Relaxed structures: I4/mmm VNi3(001) on I4/mmm TiAl3(001)

5 cells of VNi3(001) on 4 of TiAl3(001), with [2-10] along [100]; the film is strained by −2.0% and −2.0% in the plane and +2.1% along its normal. The learned potential PET-MAD placed the film on the substrate, for up to three pairs of terminations. DFT then relaxed up to 6 Å on each side of the interface, with the rest of the substrate held and the rest of the film rigid, and the same atoms of each slab alone.

The interface (36 Al, 60 Ni, 12 Ti and 20 V atoms), relaxed in r2SCAN+rVV10:
128
Lattice="7.6313 0 0 0 7.6313 0 0 0 38.4" pbc="T T F"
Al 1.906 0.002 6.587
Al 5.721 0.002 6.587
Al 0 1.908 6.587
Al 3.816 1.908 6.587
Al 1.906 3.818 6.587
Al 5.721 3.818 6.587
Al 0 5.724 6.587
Al 3.816 5.724 6.587
Ti 0.001 3.814 8.626
Ti 3.817 3.814 8.626
Ti 0.001 7.63 8.626
Ti 3.817 7.63 8.626
Al 1.907 1.908 8.685
Al 5.723 1.908 8.685
Al 1.907 5.723 8.685
Al 5.723 5.723 8.685
Al 1.907 0 10.772
Al 5.723 0 10.772
Al 0 1.907 10.772
Al 3.815 1.907 10.772
Al 1.907 3.816 10.772
Al 5.723 3.816 10.772
Al 0 5.723 10.772
Al 3.815 5.723 10.772
Al 3.817 0.018 12.898
Ti 1.89 1.907 12.909
Ti 5.735 1.906 12.906
Al 0.002 3.831 12.9
Al 3.813 3.8 12.9
Ti 1.924 5.724 12.909
Ti 5.71 5.725 12.906
Al 7.629 7.613 12.899
Al 0.003 1.907 14.989
Al 3.812 1.912 14.96
Al 0.002 5.719 14.96
Al 3.81 5.724 14.989
Al 1.907 0.001 15.095
Al 5.722 0 15.106
Al 1.907 3.815 15.117
Al 5.722 3.816 15.093
Ti 3.837 0.461 17.251
Al 1.407 1.836 17.322
Al 6.212 1.982 17.279
Ti 3.809 3.336 17.268
Ti 0.003 4.295 17.268
Al 5.231 5.649 17.28
Al 2.405 5.796 17.321
Ti 7.606 7.171 17.251
Ni 1.906 0.001 19.073
Ni 5.721 3.816 19.079
Ni 7.254 0.794 19.218
Ni 4.928 1.521 19.203
Ni 2.678 2.301 19.235
Ni 0.383 3.018 19.248
Ni 3.429 4.614 19.248
Ni 1.133 5.331 19.235
Ni 6.515 6.112 19.203
Ni 4.189 6.838 19.218
Ni 5.721 0.001 20.943
V 3.432 0.772 21.01
Ni 1.148 1.484 20.983
V 6.477 2.314 21.046
Ni 4.218 3.062 20.969
V 1.906 3.816 21.026
Ni 7.225 4.571 20.969
V 4.965 5.319 21.046
Ni 2.663 6.148 20.983
V 0.379 6.861 21.009
Ni 1.906 0.001 22.821
Ni 7.244 0.763 22.809
Ni 4.953 1.525 22.806
Ni 2.67 2.289 22.81
Ni 0.38 3.051 22.811
Ni 5.721 3.816 22.814
Ni 3.431 4.581 22.811
Ni 1.141 5.344 22.81
Ni 6.49 6.108 22.806
Ni 4.198 6.87 22.809
V 5.721 0.001 24.63
Ni 3.432 0.764 24.63
V 1.142 1.527 24.63
Ni 6.484 2.29 24.63
V 4.195 3.053 24.63
Ni 1.906 3.816 24.63
V 7.247 4.58 24.63
Ni 4.958 5.343 24.63
V 2.669 6.106 24.63
Ni 0.379 6.869 24.63
Ni 1.906 0.001 26.444
Ni 7.247 0.764 26.444
Ni 4.958 1.527 26.444
Ni 2.669 2.29 26.444
Ni 0.379 3.053 26.444
Ni 5.721 3.816 26.444
Ni 3.432 4.58 26.444
Ni 1.142 5.343 26.444
Ni 6.484 6.106 26.444
Ni 4.195 6.869 26.444
Ni 5.723 0.002 28.246
V 3.431 0.764 28.238
Ni 1.145 1.528 28.246
V 6.484 2.29 28.238
Ni 4.197 3.055 28.246
V 1.905 3.816 28.238
Ni 7.25 4.581 28.246
V 4.957 5.342 28.238
Ni 2.671 6.107 28.246
V 0.379 6.869 28.238
Ni 1.907 0.001 30.062
Ni 7.249 0.764 30.061
Ni 4.959 1.527 30.062
Ni 2.67 2.29 30.061
Ni 0.38 3.053 30.062
Ni 5.723 3.816 30.061
Ni 3.433 4.58 30.062
Ni 1.144 5.342 30.061
Ni 6.485 6.106 30.062
Ni 4.197 6.869 30.061
Ni 3.433 0.765 31.808
Ni 6.486 2.291 31.808
Ni 1.907 3.817 31.808
Ni 4.96 5.343 31.808
Ni 0.381 6.87 31.808
V 5.724 0.002 31.874
V 1.145 1.528 31.874
V 4.197 3.054 31.874
V 7.25 4.58 31.874
V 2.671 6.107 31.874

The strained slab of I4/mmm VNi3(001) alone (60 Ni and 20 V atoms), relaxed in r2SCAN+rVV10:
80
Lattice="7.6313 0 0 0 7.6313 0 0 0 25.6" pbc="T T F"
Ni 1.904 0.001 6.499
Ni 7.246 0.764 6.499
Ni 4.957 1.527 6.499
Ni 2.667 2.291 6.499
Ni 0.378 3.054 6.499
Ni 5.72 3.817 6.499
Ni 3.43 4.58 6.499
Ni 1.141 5.343 6.499
Ni 6.483 6.106 6.499
Ni 4.194 6.869 6.499
Ni 5.72 0.001 8.167
V 3.43 0.764 8.222
Ni 1.141 1.528 8.167
V 6.483 2.291 8.222
Ni 4.194 3.054 8.167
V 1.904 3.817 8.222
Ni 7.246 4.58 8.167
V 4.957 5.343 8.222
Ni 2.667 6.106 8.167
V 0.378 6.869 8.222
Ni 1.904 0.001 10.026
Ni 7.246 0.764 10.026
Ni 4.957 1.527 10.026
Ni 2.667 2.291 10.026
Ni 0.378 3.054 10.026
Ni 5.72 3.817 10.026
Ni 3.43 4.58 10.026
Ni 1.141 5.343 10.026
Ni 6.483 6.106 10.026
Ni 4.194 6.869 10.026
V 5.72 0.001 11.831
Ni 3.43 0.764 11.831
V 1.141 1.527 11.831
Ni 6.483 2.291 11.831
V 4.193 3.054 11.831
Ni 1.904 3.817 11.831
V 7.246 4.58 11.831
Ni 4.956 5.343 11.831
V 2.667 6.106 11.831
Ni 0.378 6.869 11.831
Ni 1.904 0.001 13.645
Ni 7.246 0.764 13.645
Ni 4.956 1.527 13.645
Ni 2.667 2.291 13.645
Ni 0.378 3.054 13.645
Ni 5.72 3.817 13.645
Ni 3.43 4.58 13.645
Ni 1.141 5.343 13.645
Ni 6.483 6.106 13.645
Ni 4.193 6.869 13.645
Ni 5.722 0.002 15.447
V 3.43 0.764 15.439
Ni 1.143 1.529 15.447
V 6.482 2.29 15.439
Ni 4.195 3.055 15.447
V 1.903 3.816 15.439
Ni 7.248 4.581 15.447
V 4.956 5.343 15.439
Ni 2.669 6.107 15.447
V 0.377 6.869 15.439
Ni 1.905 0.001 17.264
Ni 7.247 0.764 17.263
Ni 4.957 1.528 17.264
Ni 2.669 2.29 17.263
Ni 0.379 3.054 17.264
Ni 5.721 3.816 17.263
Ni 3.431 4.58 17.264
Ni 1.142 5.343 17.263
Ni 6.484 6.106 17.264
Ni 4.195 6.869 17.263
Ni 3.432 0.765 19.009
Ni 6.484 2.291 19.009
Ni 1.906 3.818 19.009
Ni 4.958 5.344 19.009
Ni 0.379 6.87 19.009
V 5.722 0.002 19.075
V 1.143 1.528 19.075
V 4.196 3.054 19.075
V 7.248 4.581 19.075
V 2.67 6.107 19.075

The interface (36 Al, 60 Ni, 12 Ti and 20 V atoms), relaxed in r2SCAN+rVV10:
128
Lattice="7.6313 0 0 0 7.6313 0 0 0 38.4" pbc="T T F"
Al 3.814 3.811 6.601
Al 7.629 3.811 6.601
Al 3.814 7.627 6.601
Al 7.629 7.627 6.601
Ti 1.906 1.902 6.705
Ti 5.721 1.902 6.705
Ti 1.906 5.718 6.705
Ti 5.721 5.718 6.705
Al 3.814 1.909 8.751
Al 7.63 1.909 8.751
Al 1.904 3.814 8.75
Al 5.72 3.814 8.75
Al 3.814 5.724 8.751
Al 7.63 5.724 8.751
Al 1.904 7.63 8.75
Al 5.72 7.63 8.75
Al 1.907 1.908 10.889
Al 5.722 1.908 10.889
Al 1.907 5.723 10.889
Al 5.722 5.723 10.889
Ti 0 0 10.952
Ti 3.815 0 10.952
Ti 0 3.816 10.952
Ti 3.815 3.816 10.952
Al 1.922 0.003 13.06
Al 5.711 0.003 13.054
Al 0.003 1.892 13.06
Al 3.811 1.922 13.06
Al 1.892 3.811 13.06
Al 5.735 3.812 13.054
Al 0.003 5.735 13.054
Al 3.812 5.711 13.054
Al 3.819 0.004 15.053
Al 3.81 3.819 15.053
Al 7.627 3.809 15.053
Al 0.005 7.626 15.053
Ti 5.723 1.906 15.235
Ti 1.908 5.722 15.235
Ti 5.723 5.723 15.212
Ti 1.908 1.907 15.306
Al 5.257 3.829 17.314
Al 7.616 5.254 17.314
Al 3.832 6.188 17.314
Al 6.191 7.613 17.315
Al 3.907 1.411 17.373
Al 7.54 2.4 17.373
Al 2.402 3.905 17.373
Al 1.414 7.538 17.373
Ni 5.724 1.905 19.006
Ni 1.908 5.72 19.005
Ni 2.711 0.391 19.253
Ni 0.394 1.102 19.253
Ni 3.422 2.707 19.253
Ni 1.106 3.418 19.253
Ni 6.523 4.191 19.25
Ni 4.194 4.921 19.25
Ni 7.253 6.519 19.251
Ni 4.925 7.25 19.251
V 6.475 0.381 21.022
Ni 4.219 1.172 20.97
V 1.908 1.904 21.032
Ni 7.228 2.637 20.97
V 4.972 3.428 21.022
Ni 2.641 4.215 20.97
V 0.385 4.968 21.022
Ni 5.724 5.72 20.965
V 3.431 6.471 21.022
Ni 1.176 7.225 20.97
Ni 2.676 0.379 22.812
Ni 0.383 1.136 22.812
Ni 5.724 1.904 22.816
Ni 3.433 2.672 22.812
Ni 1.14 3.429 22.812
Ni 6.489 4.192 22.806
Ni 4.196 4.955 22.806
Ni 1.908 5.72 22.816
Ni 7.251 6.484 22.806
Ni 4.959 7.247 22.806
Ni 6.487 0.378 24.628
V 4.197 1.141 24.628
Ni 1.908 1.904 24.628
V 7.25 2.667 24.628
Ni 4.961 3.43 24.628
V 2.671 4.193 24.628
Ni 0.382 4.957 24.628
V 5.724 5.72 24.628
Ni 3.434 6.483 24.628
V 1.145 7.246 24.628
Ni 2.671 0.378 26.442
Ni 0.382 1.141 26.442
Ni 5.724 1.904 26.442
Ni 3.434 2.667 26.442
Ni 1.145 3.43 26.442
Ni 6.487 4.193 26.442
Ni 4.197 4.957 26.442
Ni 1.908 5.72 26.442
Ni 7.25 6.483 26.442
Ni 4.961 7.246 26.442
V 6.486 0.378 28.236
Ni 4.2 1.142 28.244
V 1.907 1.904 28.236
Ni 7.252 2.669 28.244
V 4.96 3.43 28.236
Ni 2.673 4.195 28.244
V 0.381 4.956 28.236
Ni 5.726 5.721 28.244
V 3.434 6.482 28.236
Ni 1.147 7.247 28.244
Ni 2.673 0.378 30.059
Ni 0.383 1.141 30.06
Ni 5.725 1.904 30.059
Ni 3.435 2.667 30.06
Ni 1.147 3.43 30.059
Ni 6.488 4.194 30.06
Ni 4.199 4.956 30.059
Ni 1.909 5.72 30.06
Ni 7.252 6.482 30.059
Ni 4.962 7.246 30.06
Ni 6.488 0.379 31.806
Ni 1.91 1.905 31.806
Ni 4.962 3.431 31.806
Ni 0.383 4.957 31.806
Ni 3.436 6.484 31.806
V 4.2 1.142 31.872
V 7.253 2.668 31.872
V 2.674 4.194 31.872
V 5.726 5.721 31.872
V 1.148 7.247 31.872

The interface (36 Al, 60 Ni, 12 Ti and 20 V atoms), relaxed in r2SCAN+rVV10:
128
Lattice="7.6313 0 0 0 7.6313 0 0 0 38.4" pbc="T T F"
Al 1.906 0.002 6.538
Al 5.721 0.002 6.538
Al 0 1.908 6.538
Al 3.816 1.908 6.538
Al 1.906 3.818 6.538
Al 5.721 3.818 6.538
Al 0 5.724 6.538
Al 3.816 5.724 6.538
Al 1.907 1.908 8.637
Al 5.723 1.908 8.637
Ti 0.001 3.814 8.578
Ti 3.817 3.814 8.578
Al 1.907 5.723 8.637
Al 5.723 5.723 8.637
Ti 0.001 7.63 8.578
Ti 3.817 7.63 8.578
Al 1.907 0 10.724
Al 5.723 0 10.724
Al 0 1.907 10.724
Al 3.815 1.907 10.724
Al 1.907 3.816 10.724
Al 5.723 3.816 10.724
Al 0 5.723 10.724
Al 3.815 5.723 10.724
Al 3.816 3.83 12.843
Al 7.629 3.801 12.843
Al 0 0.016 12.856
Ti 1.922 1.909 12.855
Ti 5.707 1.906 12.86
Ti 1.891 5.722 12.855
Ti 5.738 5.725 12.86
Al 3.813 7.615 12.856
Al 0.009 1.914 14.901
Al 3.82 1.919 14.931
Al 3.803 5.717 14.9
Al 7.623 5.711 14.931
Al 1.906 3.816 15.031
Al 1.906 -0.001 15.061
Al 5.722 0 15.062
Al 5.722 3.815 15.063
Ti 7.612 0.516 17.234
Al 2.377 1.916 17.242
Ti 0.012 3.374 17.193
Ti 3.798 4.257 17.193
Al 1.433 5.716 17.242
Ti 3.83 7.115 17.233
Al 5.182 1.843 17.28
Al 6.259 5.788 17.28
Ni 5.72 0.001 19.18
Ni 1.12 1.534 19.291
Ni 4.201 3.045 19.297
V 1.903 3.816 19.323
Ni 7.237 4.587 19.297
Ni 2.687 6.098 19.291
V 3.452 0.816 19.395
V 6.501 2.277 19.435
V 4.937 5.357 19.435
V 0.355 6.815 19.396
Ni 1.903 0.001 21.127
Ni 7.244 0.749 21.147
Ni 4.194 6.883 21.147
Ni 4.966 1.519 21.181
Ni 2.665 2.298 21.163
Ni 0.385 3.055 21.158
Ni 5.719 3.816 21.163
Ni 3.421 4.578 21.158
Ni 1.142 5.335 21.163
Ni 6.472 6.113 21.181
V 5.719 0.001 22.996
Ni 3.422 0.762 22.973
V 1.138 1.527 22.987
Ni 6.491 2.289 22.973
V 4.194 3.048 22.994
Ni 1.903 3.816 22.979
V 7.243 4.585 22.994
Ni 4.947 5.343 22.973
V 2.668 6.105 22.987
Ni 0.385 6.87 22.973
Ni 1.903 0.001 24.794
Ni 7.245 0.764 24.794
Ni 4.956 1.527 24.794
Ni 2.666 2.29 24.794
Ni 0.377 3.053 24.794
Ni 5.719 3.816 24.794
Ni 3.429 4.579 24.794
Ni 1.14 5.343 24.794
Ni 6.482 6.106 24.794
Ni 4.192 6.869 24.794
Ni 5.719 0.001 26.608
V 3.429 0.764 26.608
Ni 1.14 1.527 26.608
V 6.482 2.29 26.608
Ni 4.192 3.053 26.608
V 1.903 3.816 26.608
Ni 7.245 4.579 26.608
V 4.956 5.343 26.608
Ni 2.666 6.106 26.608
V 0.377 6.869 26.608
Ni 1.903 0.001 28.398
Ni 7.245 0.764 28.398
Ni 4.956 1.527 28.398
Ni 2.667 2.29 28.398
Ni 0.377 3.054 28.398
Ni 5.719 3.816 28.398
Ni 3.43 4.58 28.398
Ni 1.14 5.343 28.398
Ni 6.482 6.106 28.398
Ni 4.193 6.869 28.398
V 5.72 0.001 30.222
Ni 3.43 0.765 30.212
V 1.141 1.527 30.222
Ni 6.482 2.291 30.212
V 4.194 3.053 30.222
Ni 1.903 3.817 30.212
V 7.246 4.58 30.222
Ni 4.956 5.344 30.212
V 2.667 6.106 30.222
Ni 0.377 6.87 30.212
Ni 1.905 0 31.914
Ni 7.247 0.764 31.915
Ni 4.958 1.527 31.914
Ni 2.668 2.291 31.915
Ni 0.379 3.053 31.914
Ni 5.721 3.817 31.915
Ni 3.432 4.579 31.914
Ni 1.142 5.343 31.915
Ni 6.484 6.105 31.914
Ni 4.194 6.869 31.915

The strained slab of I4/mmm VNi3(001) alone (60 Ni and 20 V atoms), relaxed in r2SCAN+rVV10:
80
Lattice="7.6313 0 0 0 7.6313 0 0 0 25.6" pbc="T T F"
V 3.426 0.766 6.476
V 6.478 2.291 6.476
V 1.9 3.818 6.476
V 4.952 5.344 6.476
V 0.373 6.87 6.476
Ni 5.715 0.003 6.599
Ni 1.136 1.529 6.598
Ni 4.189 3.055 6.599
Ni 7.241 4.581 6.598
Ni 2.662 6.108 6.598
Ni 1.899 0.002 8.322
Ni 7.241 0.766 8.322
Ni 4.952 1.529 8.322
Ni 2.662 2.292 8.322
Ni 0.373 3.055 8.322
Ni 5.715 3.818 8.322
Ni 3.426 4.581 8.322
Ni 1.136 5.344 8.322
Ni 6.478 6.107 8.322
Ni 4.189 6.871 8.322
Ni 3.426 0.766 10.127
Ni 6.478 2.292 10.127
Ni 1.899 3.818 10.127
Ni 4.952 5.344 10.127
Ni 0.373 6.871 10.127
V 5.715 0.002 10.162
V 1.136 1.529 10.162
V 4.189 3.055 10.162
V 7.241 4.581 10.162
V 2.662 6.107 10.162
Ni 1.899 0.002 11.954
Ni 7.241 0.765 11.954
Ni 4.952 1.529 11.954
Ni 2.662 2.292 11.954
Ni 0.373 3.055 11.954
Ni 5.715 3.818 11.954
Ni 3.425 4.581 11.954
Ni 1.136 5.344 11.954
Ni 6.478 6.107 11.954
Ni 4.189 6.87 11.954
Ni 5.715 0.002 13.769
V 3.425 0.765 13.769
Ni 1.136 1.529 13.769
V 6.478 2.292 13.769
Ni 4.189 3.055 13.769
V 1.899 3.818 13.769
Ni 7.241 4.581 13.769
V 4.952 5.344 13.769
Ni 2.662 6.107 13.769
V 0.373 6.87 13.769
Ni 1.899 0.003 15.559
Ni 7.241 0.766 15.558
Ni 4.952 1.529 15.559
Ni 2.663 2.292 15.558
Ni 0.373 3.055 15.559
Ni 5.715 3.818 15.558
Ni 3.426 4.582 15.559
Ni 1.136 5.344 15.558
Ni 6.478 6.108 15.559
Ni 4.189 6.871 15.558
V 5.716 0.003 17.383
Ni 3.426 0.767 17.373
V 1.137 1.529 17.383
Ni 6.478 2.293 17.373
V 4.19 3.055 17.383
Ni 1.899 3.819 17.373
V 7.242 4.581 17.383
Ni 4.952 5.345 17.373
V 2.663 6.108 17.383
Ni 0.373 6.872 17.373
Ni 1.901 0.002 19.075
Ni 7.243 0.766 19.075
Ni 4.954 1.528 19.075
Ni 2.664 2.292 19.075
Ni 0.375 3.054 19.075
Ni 5.716 3.818 19.075
Ni 3.428 4.581 19.075
Ni 1.138 5.345 19.075
Ni 6.48 6.107 19.075
Ni 4.19 6.871 19.075
